Relaxed structures: amorphous Fe67Y19Co14

A learned potential made each cell by melting and quenching, and DFT then relaxed it at 0 K.

A cell of the glass, with its volume free (Co14Fe65Y18), relaxed in r2SCAN:
97
Lattice="11.3801 0 0 0 11.3801 0 0 0 11.3801" pbc="T T T"
Y 10.612 4.757 0.287
Fe 6.208 10.737 0.258
Y 4.605 8.258 0.406
Fe 4.682 1.488 0.654
Fe 9.366 2.207 0.794
Fe 7.678 3.969 0.873
Fe 6.008 5.834 1.042
Co 7.302 8.147 0.965
Fe 2.19 0.641 1.086
Y 2.471 3.494 1.1
Y 8.934 10.759 1.293
Y 1.835 6.719 1.452
Co 0.068 1.896 1.661
Fe 8.489 6.199 1.786
Co 2.393 9.598 1.849
Fe 5.154 3.583 1.911
Fe 11.098 8.804 1.898
Fe 4.539 10.797 2.039
Fe 0.457 10.99 2.549
Fe 6.579 9.665 2.637
Y 6.862 1.505 2.683
Fe 9.274 4.089 2.871
Fe 4.383 5.523 2.921
Fe 10.647 6.411 2.913
Fe 6.478 7.176 2.939
Fe 3.91 1.684 2.956
Fe 0.386 3.949 3.061
Fe 6.913 4.713 3.082
Fe 8.741 8.385 3.117
Fe 1.511 1.698 3.625
Fe 1.136 8.636 3.654
Fe 2.856 10.903 3.673
Fe 2.822 3.867 3.803
Y 3.942 8.158 3.751
Fe 10.379 9.757 4.18
Y 10.044 1.45 4.302
Fe 1.289 6.023 4.33
Fe 5.164 3.508 4.38
Fe 8.446 6.353 4.419
Fe 5.428 10.797 4.491
Fe 7.978 10.483 4.652
Fe 10.513 4.797 4.928
Fe 5.797 5.969 4.873
Fe 6.63 8.464 5.018
Co 10.67 7.402 5.119
Co 1.079 10.785 5.051
Fe 6.782 1.178 5.47
Fe 1.075 3.445 5.563
Y 7.82 3.866 5.565
Y 3.524 1.452 5.807
Fe 1.245 8.329 6.019
Y 3.399 5.334 6.185
Fe 8.869 8.536 6.161
Co 0.492 1.224 6.304
Y 4.011 9.305 6.641
Fe 10.808 10.049 6.627
Fe 7.098 6.677 6.662
Fe 0.535 5.8 6.784
Fe 9.428 6.009 6.757
Fe 8.623 0.009 6.904
Fe 5.862 0.009 7.315
Co 5.742 4.587 7.357
Co 1.664 10.743 7.404
Fe 7.005 9.307 7.589
Y 10.462 3.254 7.835
Fe 10.787 7.743 7.817
Fe 2.1 7.358 7.944
Fe 1.739 1.845 8.149
Y 7.244 2.247 8.226
Fe 4.279 2.626 8.218
Fe 3.611 0.126 8.458
Fe 10.964 0.42 8.48
Fe 7.816 5.062 8.452
Fe 8.382 7.482 8.532
Fe 9.377 9.76 8.619
Y 5.309 6.971 8.799
Fe 0.485 9.477 8.981
Co 10.089 5.8 9.067
Y 2.04 4.582 9.154
Fe 2.912 9.151 9.343
Co 5.29 9.902 9.311
Fe 7.532 11.131 9.463
Fe 5.38 0.971 9.789
Co 1.652 11.373 9.841
Fe 0.927 7.122 9.875
Co 9.4 1.164 10.015
Fe 3.05 1.909 10.226
Co 8.685 3.636 10.155
Fe 7.249 8.861 10.154
Y 5.458 3.959 10.375
Fe 0.413 2.114 10.555
Fe 7.771 6.119 10.708
Y 9.938 8.034 10.949
Fe 3.714 10.83 10.987
Co 7.219 1.626 11.153
Fe 11.166 11.303 11.155
Fe 1.367 9.314 11.263

A cell of the glass, with its volume free (Co14Fe69Y20), relaxed in r2SCAN:
103
Lattice="11.7167 0 0 0 11.7167 0 0 0 11.7167" pbc="T T T"
Fe 4.279 1.433 0.065
Fe 4.133 4.119 0.146
Y 9.714 11.608 0.165
Fe 8.591 3.601 0.257
Fe 8.248 7.064 0.294
Co 11.654 9.717 0.501
Y 11.249 2.882 0.638
Co 6.85 11.423 0.551
Fe 4.307 10.617 0.713
Fe 6.024 2.775 0.774
Fe 2.235 2.697 1.056
Fe 0.318 5.735 1.09
Co 10.516 7.628 1.06
Fe 8.449 9.307 1.41
Fe 8.056 1.738 1.476
Fe 1.143 7.895 1.642
Fe 9.683 5.352 1.68
Fe 3.538 8.381 1.828
Fe 1.909 10.172 1.863
Fe 2.979 0.614 2.03
Fe 0.478 0.538 2.114
Fe 6.826 7.655 2.177
Fe 5.558 0.715 2.33
Y 6.573 4.93 2.403
Fe 6.116 9.887 2.395
Fe 4.122 2.81 2.493
Y 2.604 5.307 2.729
Fe 8.066 11.38 2.691
Co 9.047 3.441 2.835
Co 9.943 1.266 2.934
Fe 9.022 7.425 2.861
Fe 4.035 10.415 3.333
Fe 11.371 6.663 3.415
Y 10.853 9.834 3.36
Fe 11.385 4.01 3.482
Co 5.014 7.699 3.5
Fe 1.625 2.201 3.578
Fe 7.48 1.831 3.763
Fe 1.789 11.273 4.049
Fe 3.804 0.989 4.239
Fe 9.077 5.367 4.181
Fe 7.953 9.435 4.208
Y 2.434 8.388 4.465
Fe 11.492 0.813 4.587
Fe 5.43 2.701 4.598
Fe 7.196 7.039 4.608
Fe 6.106 11.511 4.564
Co 7.232 4.063 4.947
Fe 8.883 0.039 4.955
Fe 3.147 3.243 5.166
Fe 9.617 7.614 5.177
Fe 5.571 9.135 5.205
Fe 10.972 5.452 5.539
Co 0.119 7.969 5.543
Y 9.584 2.776 5.637
Y 4.964 5.668 5.589
Fe 3.591 10.72 5.865
Fe 1.996 1.048 6.019
Fe 0.653 3.082 6.043
Fe 7.041 1.49 6.155
Fe 0.804 10.256 6.184
Fe 9.922 9.973 6.287
Fe 4.556 1.257 6.51
Y 1.725 5.616 6.505
Co 7.859 8.245 6.541
Fe 7.235 10.583 6.528
Fe 11.363 0.679 6.875
Y 8.086 5.464 7.183
Fe 8.953 0.222 7.408
Fe 5.552 3.314 7.353
Fe 2.947 2.902 7.611
Co 10.896 4.497 7.643
Fe 5.112 11.043 7.823
Y 10.732 7.448 7.894
Fe 2.366 11.313 7.947
Y 5.767 8.347 8.198
Y 2.35 8.48 8.226
Fe 8.612 9.448 8.41
Fe 6.59 1.342 8.464
Fe 1.101 1.618 8.592
Fe 1.005 3.957 8.909
Fe 3.89 1.087 8.991
Y 11.272 10.584 8.966
Y 9.723 2.341 9.063
Y 3.784 5.273 9.163
Fe 7.995 11.405 9.543
Co 1.161 6.163 9.582
Co 8.028 7.513 9.637
Co 3.821 10.199 9.676
Fe 5.159 2.773 9.89
Fe 2.637 2.728 10.249
Fe 5.621 11.521 10.286
Y 6.855 4.885 10.454
Y 10.28 5.585 10.46
Fe 9.754 8.742 10.715
Fe 7.363 1.709 10.775
Fe 0.388 7.939 10.835
Fe 7.431 9.502 10.836
Y 1.775 0.115 11.123
Co 1.702 4.559 11.305
Fe 2.535 9.084 11.385
Fe 2.493 6.7 11.614
Y 5.263 7.826 11.565

A cell of the glass, with its volume free (Co14Fe65Y18), relaxed in r2SCAN:
97
Lattice="11.4589 0 0 0 11.4589 0 0 0 11.4589" pbc="T T T"
Fe 7.02 3.103 0.303
Fe 8.766 7.056 0.269
Fe 0.514 1.462 0.478
Fe 9.529 1.599 0.575
Co 7.377 0.747 0.778
Fe 11.169 3.663 0.938
Fe 5.146 1.687 1.078
Fe 8.445 9.686 1.312
Fe 6.67 8 1.363
Fe 10.792 10.735 1.527
Fe 10.677 8.153 1.577
Fe 4.881 6.368 1.654
Fe 7.493 5.474 1.752
Fe 10.096 5.721 1.781
Y 2.438 2.99 1.929
Fe 5.407 4.067 1.88
Y 1.587 6.301 1.987
Fe 8.892 3.43 2.086
Fe 6.216 10.884 2.345
Fe 1.502 0.031 2.359
Y 4.049 8.949 2.464
Fe 3.878 0.353 2.601
Fe 10.954 1.727 2.653
Fe 8.733 7.482 2.741
Fe 8.866 0.206 2.798
Fe 6.871 1.876 2.842
Fe 0.855 9.199 3.012
Co 10.959 4.202 3.309
Fe 6.556 6.726 3.643
Fe 7.403 9.209 3.65
Fe 4.686 2.63 3.793
Fe 6.809 4.115 3.9
Co 8.816 5.274 3.906
Fe 9.885 9.504 3.902
Co 8.979 2.26 4.059
Fe 11.009 7.201 4.054
Fe 0.024 11.346 4.35
Fe 2.619 1.152 4.52
Fe 1.13 5.308 4.519
Y 4.082 5.588 4.539
Fe 2.075 7.669 4.473
Fe 2.538 10.285 4.533
Co 7.361 11.417 4.519
Fe 5.059 0.315 4.608
Co 2.591 3.445 4.644
Co 8.368 7.442 5.166
Co 6.779 2.214 5.324
Y 0.166 2.567 5.468
Co 10.452 5.345 5.508
Fe 0.588 9.25 5.587
Y 5.554 8.739 5.825
Fe 8.885 0.951 5.97
Fe 9.01 3.554 6.119
Fe 8.209 9.9 6.228
Co 2.803 8.735 6.382
Fe 10.113 8.227 6.504
Fe 4.049 11.038 6.516
Y 4.278 2.614 6.742
Y 6.776 5.292 6.702
Fe 6.377 0.181 6.768
Fe 10.458 10.808 6.814
Y 1.629 0.146 7.231
Y 1.172 6.511 7.175
Fe 9.564 6.016 7.446
Fe 4.071 6.647 7.461
Fe 7.406 2.43 7.603
Fe 7.832 7.817 7.622
Fe 11.135 4.104 7.828
Fe 10.065 1.961 7.866
Fe 8.316 0.283 8.22
Fe 0.31 9.133 8.177
Fe 6.689 9.854 8.533
Fe 9.175 9.622 8.57
Fe 8.956 4.064 8.681
Co 4.6 4.671 8.728
Y 3.801 9.347 8.822
Fe 5.814 7.111 9.01
Fe 10.053 7.631 9.05
Fe 6.678 4.021 9.51
Fe 8.14 6.17 9.494
Y 5.735 1.141 9.563
Y 1.945 3.063 9.617
Y 10.955 0.045 9.816
Co 8.414 2.013 9.957
Fe 10.611 2.91 10.134
Co 7.484 8.433 10.29
Y 11.167 5.76 10.448
Y 3.376 6.109 10.456
Fe 8.2 10.914 10.519
Fe 9.903 9.085 10.936
Fe 4.65 3.571 11.001
Co 8.837 4.412 11.248
Fe 6.347 5.863 11.156
Fe 4.902 8.164 11.228
Y 1.222 8.932 11.265
Y 3.128 0.151 11.359
Fe 5.963 10.255 11.448

A cell of the glass, with its volume free (Co14Fe69Y20), relaxed in r2SCAN:
103
Lattice="11.6824 0 0 0 11.6824 0 0 0 11.6824" pbc="T T T"
Y 10.733 3.482 0.134
Fe 3.036 0.21 0.176
Fe 10.376 0.646 0.228
Fe 6.361 2.763 0.226
Fe 5.794 8.8 0.392
Fe 11.633 8.806 0.488
Fe 11.357 6.424 0.621
Y 8.435 7.934 0.606
Fe 0.644 11.082 0.758
Fe 6.429 5.331 0.876
Fe 4.254 4.007 0.985
Fe 2.517 9.451 0.979
Fe 1.835 5.131 1.124
Co 9.17 5.491 1.082
Co 1.365 1.57 1.192
Fe 8.488 1.232 1.64
Fe 7.98 3.633 1.775
Y 4.238 6.991 1.828
Fe 4.636 10.37 1.803
Fe 9.81 10.414 1.776
Fe 7.184 9.92 2.105
Y 5.18 1.475 2.427
Co 2.508 3.176 2.461
Fe 1.395 7.417 2.488
Fe 10.646 7.953 2.585
Fe 2.475 11.635 2.555
Fe 0.568 9.863 2.727
Fe 5.629 4.293 2.919
Y 11.367 1.159 3.138
Y 11.186 5.038 3.122
Fe 2.855 9.369 3.41
Fe 2.759 5.34 3.507
Y 7.835 6.211 3.562
Co 8.71 8.895 3.553
Y 5.563 8.796 4.277
Fe 2.883 1.562 4.441
Fe 4.154 11.219 4.45
Y 7.837 11.281 4.352
Y 8.604 2.687 4.487
Fe 10.552 10.072 4.487
Fe 1.598 3.639 4.64
Co 4.102 3.715 4.675
Fe 2.926 7.387 4.73
Fe 1.479 11.133 4.779
Fe 4.871 5.998 4.898
Fe 10.38 7.585 4.943
Fe 0.857 8.671 4.902
Co 11.093 3.193 5.231
Fe 6.459 4.274 5.236
Fe 0.759 6.191 5.488
Fe 10.444 0.496 5.757
Fe 3.083 9.623 5.888
Fe 0.982 1.547 5.986
Y 5.578 1.599 6.087
Y 8.112 8.417 6.37
Fe 2.934 5.57 6.522
Fe 3.013 2.916 6.583
Y 9.752 5.234 6.606
Fe 6.444 6.097 6.745
Fe 5.307 10.36 6.691
Fe 3.18 0.328 6.84
Fe 4.441 7.751 6.833
Co 10.015 10.12 6.806
Fe 0.852 3.997 6.888
Fe 1.832 7.936 7.012
Fe 7.552 3.505 7.205
Fe 10.583 2.323 7.332
Fe 11.068 8.01 7.328
Fe 5.083 4.195 7.378
Y 0.767 10.725 7.641
Y 8.309 0.473 7.914
Fe 0.632 6.045 8.051
Fe 1.454 1.939 8.32
Fe 3.586 9.643 8.387
Fe 4.073 2.249 8.6
Co 2.662 4.489 8.637
Fe 5.3 0.005 8.73
Fe 4.77 6.184 8.743
Co 7.101 5.202 8.817
Fe 9.06 3.365 9.058
Fe 11.564 3.851 9.053
Fe 2.613 7.163 9.067
Y 6.405 8.769 9.102
Fe 6.551 2.465 9.18
Fe 2.959 0.211 9.385
Co 10.659 1.598 9.562
Co 0.491 7.984 9.617
Y 9.788 6.324 9.731
Y 10.243 10.126 9.968
Fe 5.151 4.13 10.146
Fe 0.801 0.434 10.383
Fe 1.025 5.501 10.411
Co 1.858 9.784 10.374
Co 4.87 1.379 10.691
Co 6.118 6.545 10.662
Fe 4.079 8.035 10.67
Fe 4.433 10.36 10.752
Fe 8.443 1.944 10.864
Y 2.366 2.905 10.853
Fe 7.816 4.428 10.914
Fe 3.517 5.655 10.935
Y 7.042 11.355 11.418
Fe 1.872 7.375 11.616
